Relaxed structures from a DFT study of atomic O adsorbed on bare Cu2O(111)

They can include metastable forms and reference structures, such as a clean host or a free molecule. Learned potentials proposed many of the starting structures, and made any amorphous part.

A slab (Cu64O33, net moment 2 μB), relaxed in r2SCAN+rVV10 with the first 48 atoms held:
97
Lattice="11.9648 0 0 -5.9824 10.3618 0 0 0 26" pbc="T T F"
O 3.5 1.739 5
O 9.482 1.739 5
O 0.509 6.92 5
O 6.491 6.92 5
Cu -1.04 2.603 5.627
Cu 4.942 2.603 5.627
Cu -4.031 7.784 5.627
Cu 1.951 7.784 5.627
Cu 3.378 0.077 5.687
Cu 9.361 0.077 5.687
Cu 2.124 2.662 5.716
Cu 8.107 2.662 5.716
Cu 0.387 5.258 5.687
Cu 6.369 5.258 5.687
Cu -0.867 7.843 5.716
Cu 5.116 7.843 5.716
O 0.505 3.472 6.111
O 6.487 3.472 6.111
O -2.486 8.653 6.111
O 3.496 8.653 6.111
Cu -2.011 4.684 6.224
Cu 3.971 4.684 6.224
Cu -5.002 9.865 6.224
Cu 0.98 9.865 6.224
O -0.15 0.395 7.472
O 5.833 0.395 7.472
O -3.141 5.576 7.472
O 2.841 5.576 7.472
Cu 0.05 3.676 7.914
Cu 6.032 3.676 7.914
Cu -2.941 8.857 7.914
Cu 3.041 8.857 7.914
Cu 1.334 1.229 8.211
Cu 4.325 1.218 8.158
Cu 7.316 1.229 8.211
Cu 10.307 1.218 8.158
Cu -1.658 6.41 8.211
Cu 1.334 6.399 8.158
Cu 4.325 6.41 8.211
Cu 7.316 6.399 8.158
Cu 2.772 3.872 8.253
Cu 8.754 3.872 8.253
Cu -0.219 9.053 8.253
Cu 5.763 9.053 8.253
O 2.842 2.11 8.836
O 8.824 2.11 8.836
O -0.149 7.291 8.836
O 5.833 7.291 8.836
O 5.726 3.763 9.741
O -0.242 3.97 9.732
O -3.338 9.125 9.716
O 2.803 8.741 9.758
Cu 7.209 4.721 10.298
Cu -1.729 9.847 10.308
Cu 4.205 9.863 10.265
Cu 5.804 2.015 10.351
Cu -0.305 2.246 10.43
Cu 4.241 4.668 10.391
Cu -1.757 4.828 10.377
Cu -3.339 7.409 10.413
Cu 1.345 9.657 10.436
Cu -4.809 10.033 10.399
Cu 1.286 4.71 10.531
Cu 2.831 7.042 10.574
Cu 5.684 7.001 10.641
Cu 8.697 1.846 10.651
Cu 2.544 2.187 10.654
Cu -0.354 7.299 10.656
O 5.838 0.26 10.95
O 11.602 0.493 11.02
O 8.658 5.662 10.987
O 2.818 5.354 11.37
O 8.665 1.555 12.474
O 2.301 2.384 12.468
Cu 8.432 4.62 12.544
O 5.671 6.69 12.465
O -0.608 7.394 12.477
Cu 5.269 9.704 12.494
Cu 5.024 0.37 12.594
Cu 3.61 3.853 12.601
Cu -2.156 8.384 12.67
Cu 0.69 3.144 12.816
Cu -0.768 5.594 12.82
Cu 1.113 7.988 12.779
Cu 6.971 7.967 12.764
Cu 9.989 2.779 12.878
Cu 4.155 7.628 12.925
Cu 2.813 10.129 12.882
Cu 2.415 0.59 12.953
Cu 5.872 5.01 13.175
O -3.72 9.136 13.193
Cu 7.397 2.615 13.292
O -0.768 3.937 13.509
O 2.687 8.454 13.52
O 4.022 0.819 14.025
Cu 4.94 2.361 14.027
O 6.215 3.608 14.229

A slab (Cu64O33), relaxed in r2SCAN+rVV10 with the first 48 atoms held:
97
Lattice="11.9648 0 0 -5.9824 10.3618 0 0 0 26" pbc="T T F"
O 3.5 1.739 5
O 9.482 1.739 5
O 0.509 6.92 5
O 6.491 6.92 5
Cu -1.04 2.603 5.627
Cu 4.942 2.603 5.627
Cu -4.031 7.784 5.627
Cu 1.951 7.784 5.627
Cu 3.378 0.077 5.687
Cu 9.361 0.077 5.687
Cu 2.124 2.662 5.716
Cu 8.107 2.662 5.716
Cu 0.387 5.258 5.687
Cu 6.369 5.258 5.687
Cu -0.867 7.843 5.716
Cu 5.116 7.843 5.716
O 0.505 3.472 6.111
O 6.487 3.472 6.111
O -2.486 8.653 6.111
O 3.496 8.653 6.111
Cu -2.011 4.684 6.224
Cu 3.971 4.684 6.224
Cu -5.002 9.865 6.224
Cu 0.98 9.865 6.224
O -0.15 0.395 7.472
O 5.833 0.395 7.472
O -3.141 5.576 7.472
O 2.841 5.576 7.472
Cu 0.05 3.676 7.914
Cu 6.032 3.676 7.914
Cu -2.941 8.857 7.914
Cu 3.041 8.857 7.914
Cu 1.334 1.229 8.211
Cu 4.325 1.218 8.158
Cu 7.316 1.229 8.211
Cu 10.307 1.218 8.158
Cu -1.658 6.41 8.211
Cu 1.334 6.399 8.158
Cu 4.325 6.41 8.211
Cu 7.316 6.399 8.158
Cu 2.772 3.872 8.253
Cu 8.754 3.872 8.253
Cu -0.219 9.053 8.253
Cu 5.763 9.053 8.253
O 2.842 2.11 8.836
O 8.824 2.11 8.836
O -0.149 7.291 8.836
O 5.833 7.291 8.836
O 5.713 3.781 9.746
O -0.214 3.998 9.736
O -3.342 9.111 9.726
O 2.769 8.752 9.754
Cu 5.791 2.029 10.336
Cu 7.212 4.711 10.317
Cu -1.727 9.829 10.29
Cu 4.155 9.839 10.322
Cu -0.339 2.261 10.368
Cu -1.743 4.831 10.38
Cu -3.298 7.4 10.427
Cu -4.852 9.991 10.368
Cu 1.306 4.75 10.536
Cu 4.268 4.695 10.46
Cu 1.325 9.673 10.46
Cu 8.612 1.926 10.649
Cu 2.38 2.001 10.616
Cu 2.793 7.079 10.606
Cu 5.727 7.065 10.643
Cu -0.279 7.287 10.665
O 5.81 0.277 10.941
O 11.55 0.509 10.936
O 8.671 5.649 10.979
O 2.837 5.393 11.414
O 1.935 2.046 12.412
Cu 2.91 3.721 12.371
Cu 4.895 0.49 12.509
O 8.465 1.722 12.47
O 5.731 6.872 12.465
O -0.443 7.341 12.49
Cu 5.573 9.926 12.572
Cu 8.367 4.808 12.651
Cu 1.246 8.03 12.779
Cu -2.037 8.215 12.795
Cu 0.466 2.993 12.894
Cu -0.729 5.569 12.887
Cu 4.262 7.87 12.922
Cu 7.085 8.021 12.917
Cu 2.807 10.315 12.852
Cu 9.816 2.864 12.954
Cu 2.243 0.352 13.079
Cu 5.919 5.215 13.206
Cu 7.192 2.791 13.284
O 2.774 8.649 13.51
O -3.508 8.963 13.529
O -0.882 3.936 13.618
O 3.87 0.936 13.916
Cu 4.673 2.534 13.89
O 5.964 3.745 14.206

A slab (Cu64O33, net moment 2 μB), relaxed in r2SCAN+rVV10 with the first 48 atoms held:
97
Lattice="11.9648 0 0 -5.9824 10.3618 0 0 0 26" pbc="T T F"
O 3.5 1.739 5
O 9.482 1.739 5
O 0.509 6.92 5
O 6.491 6.92 5
Cu -1.04 2.603 5.627
Cu 4.942 2.603 5.627
Cu -4.031 7.784 5.627
Cu 1.951 7.784 5.627
Cu 3.378 0.077 5.687
Cu 9.361 0.077 5.687
Cu 2.124 2.662 5.716
Cu 8.107 2.662 5.716
Cu 0.387 5.258 5.687
Cu 6.369 5.258 5.687
Cu -0.867 7.843 5.716
Cu 5.116 7.843 5.716
O 0.505 3.472 6.111
O 6.487 3.472 6.111
O -2.486 8.653 6.111
O 3.496 8.653 6.111
Cu -2.011 4.684 6.224
Cu 3.971 4.684 6.224
Cu -5.002 9.865 6.224
Cu 0.98 9.865 6.224
O -0.15 0.395 7.472
O 5.833 0.395 7.472
O -3.141 5.576 7.472
O 2.841 5.576 7.472
Cu 0.05 3.676 7.914
Cu 6.032 3.676 7.914
Cu -2.941 8.857 7.914
Cu 3.041 8.857 7.914
Cu 1.334 1.229 8.211
Cu 4.325 1.218 8.158
Cu 7.316 1.229 8.211
Cu 10.307 1.218 8.158
Cu -1.658 6.41 8.211
Cu 1.334 6.399 8.158
Cu 4.325 6.41 8.211
Cu 7.316 6.399 8.158
Cu 2.772 3.872 8.253
Cu 8.754 3.872 8.253
Cu -0.219 9.053 8.253
Cu 5.763 9.053 8.253
O 2.842 2.11 8.836
O 8.824 2.11 8.836
O -0.149 7.291 8.836
O 5.833 7.291 8.836
O -0.233 3.714 9.749
O 5.69 3.739 9.739
O -3.223 8.901 9.744
O 2.749 9.1 9.715
Cu 1.242 4.692 10.304
Cu 4.21 4.674 10.335
Cu 7.217 4.665 10.27
Cu 4.308 9.942 10.285
Cu 1.203 9.952 10.277
Cu 5.744 2.015 10.429
Cu -1.707 4.645 10.377
Cu -3.219 7.172 10.439
Cu 2.76 7.373 10.352
Cu -4.674 9.832 10.423
Cu -0.194 2.006 10.482
Cu -1.75 9.795 10.453
Cu 8.784 1.746 10.663
Cu 2.813 1.84 10.656
Cu 5.83 6.947 10.671
Cu -0.238 7.073 10.671
O 2.734 5.629 10.935
O 8.732 5.432 11.067
O 5.706 0.318 11.162
O 11.786 0.292 11.169
Cu 8.54 3.925 12.23
Cu 5.479 9.136 12.283
O 8.81 1.03 12.421
Cu 0.209 9.332 12.419
O 2.785 1.606 12.47
O 5.894 6.333 12.457
O -0.283 6.722 12.502
Cu 2.506 4.873 12.602
Cu 10.17 2.2 12.845
Cu 6.011 4.521 12.83
Cu -0.372 4.907 12.808
Cu 7.271 7.51 12.827
Cu -1.787 7.735 12.817
Cu -3.248 10.178 12.793
Cu 7.298 1.972 12.876
Cu 2.847 9.609 12.926
Cu 1.202 2.509 12.968
Cu 4.359 7.183 13.021
Cu 1.352 7.351 13.057
O 5.819 2.816 13.407
Cu 3.999 2.902 13.379
O -0.432 3.206 13.403
O -3.308 8.492 13.413
O 2.904 7.98 13.713
O 2.423 3.697 13.948

A slab (Cu64O33), relaxed in r2SCAN+rVV10 with the first 48 atoms held:
97
Lattice="11.9648 0 0 -5.9824 10.3618 0 0 0 26" pbc="T T F"
O 3.5 1.739 5
O 9.482 1.739 5
O 0.509 6.92 5
O 6.491 6.92 5
Cu -1.04 2.603 5.627
Cu 4.942 2.603 5.627
Cu -4.031 7.784 5.627
Cu 1.951 7.784 5.627
Cu 3.378 0.077 5.687
Cu 9.361 0.077 5.687
Cu 2.124 2.662 5.716
Cu 8.107 2.662 5.716
Cu 0.387 5.258 5.687
Cu 6.369 5.258 5.687
Cu -0.867 7.843 5.716
Cu 5.116 7.843 5.716
O 0.505 3.472 6.111
O 6.487 3.472 6.111
O -2.486 8.653 6.111
O 3.496 8.653 6.111
Cu -2.011 4.684 6.224
Cu 3.971 4.684 6.224
Cu -5.002 9.865 6.224
Cu 0.98 9.865 6.224
O -0.15 0.395 7.472
O 5.833 0.395 7.472
O -3.141 5.576 7.472
O 2.841 5.576 7.472
Cu 0.05 3.676 7.914
Cu 6.032 3.676 7.914
Cu -2.941 8.857 7.914
Cu 3.041 8.857 7.914
Cu 1.334 1.229 8.211
Cu 4.325 1.218 8.158
Cu 7.316 1.229 8.211
Cu 10.307 1.218 8.158
Cu -1.658 6.41 8.211
Cu 1.334 6.399 8.158
Cu 4.325 6.41 8.211
Cu 7.316 6.399 8.158
Cu 2.772 3.872 8.253
Cu 8.754 3.872 8.253
Cu -0.219 9.053 8.253
Cu 5.763 9.053 8.253
O 2.842 2.11 8.836
O 8.824 2.11 8.836
O -0.149 7.291 8.836
O 5.833 7.291 8.836
O 5.723 3.769 9.74
O -0.247 3.968 9.731
O -3.342 9.123 9.715
O 2.805 8.744 9.758
Cu 5.8 2.022 10.349
Cu 7.205 4.723 10.301
Cu -1.732 9.842 10.308
Cu 4.205 9.865 10.268
Cu -0.307 2.244 10.428
Cu 4.239 4.671 10.396
Cu -1.763 4.825 10.377
Cu -3.338 7.408 10.416
Cu 1.346 9.659 10.435
Cu -4.812 10.031 10.399
Cu 1.282 4.71 10.522
Cu 2.829 7.046 10.573
Cu 5.681 6.999 10.64
Cu 8.682 1.854 10.651
Cu 2.531 2.189 10.652
Cu -0.352 7.304 10.657
O 5.836 0.263 10.933
O 11.601 0.495 11.023
O 8.655 5.66 10.989
O 2.811 5.355 11.364
O 8.633 1.573 12.475
O 2.282 2.387 12.464
O 5.663 6.702 12.466
O -0.598 7.386 12.478
Cu 5.256 9.722 12.505
Cu 5.035 0.395 12.58
Cu 3.602 3.856 12.603
Cu 8.416 4.636 12.555
Cu -2.156 8.363 12.658
Cu 0.676 3.151 12.821
Cu -0.77 5.591 12.83
Cu 1.118 7.992 12.784
Cu 6.962 7.981 12.763
Cu 9.965 2.785 12.88
Cu 4.151 7.643 12.932
Cu 2.799 10.148 12.883
Cu 2.417 0.599 12.958
Cu 5.857 5.024 13.184
O -3.713 9.14 13.166
Cu 7.371 2.634 13.303
O -0.787 3.934 13.514
O 2.687 8.474 13.527
O 4.025 0.826 14.015
Cu 4.925 2.378 14.037
O 6.196 3.63 14.248
